Relaxed surfaces of Ba3V2O8 (R-3m)

Miller indices refer to the conventional cell with roughly a = 5.8 Å, c = 21.3 Å. A slab's termination, or an adsorbate's site, needn't be the most stable one. Unless it was free, the lattice is the bulk crystal's, which may come from another functional.

A (0001) slab (9 Ba, 24 O and 6 V atoms), relaxed in r2SCAN with the first 15 atoms held:
39
Lattice="5.7897 0 0 -2.8949 5.014 0 0 0 35.5028" pbc="T T F"
Ba 2.895 1.671 13.374
Ba 0 3.343 15.014
O 1.398 0.807 15.597
O 4.391 0.807 15.597
O 2.895 3.399 15.597
V 0 0 16.175
O 0 3.343 17.63
Ba 2.895 1.671 17.751
O 0 0 17.873
V 0 3.343 19.328
O -1.398 2.535 19.906
O 1.398 2.535 19.906
O 0 4.957 19.906
Ba 0 0 20.488
Ba 2.895 1.671 22.129
Ba 0 0 8.047
O 2.895 0.071 8.48
O 1.509 2.472 8.48
O 4.281 2.472 8.48
V 2.895 1.671 9.075
O 0 0 10.502
Ba 0 3.343 10.587
O 2.895 1.671 10.785
V 0 0 12.215
O 0 1.61 12.79
O -1.501 4.209 12.79
O 1.501 4.209 12.79
O 0 1.733 22.712
O -1.394 4.147 22.712
O 1.394 4.147 22.712
V 0 3.343 23.287
O 2.895 1.671 24.717
Ba 0 0 24.916
O 0 3.343 25.001
V 2.895 1.671 26.428
O 1.509 0.871 27.023
O 4.281 0.871 27.023
O 2.895 3.272 27.023
Ba 0 3.343 27.456
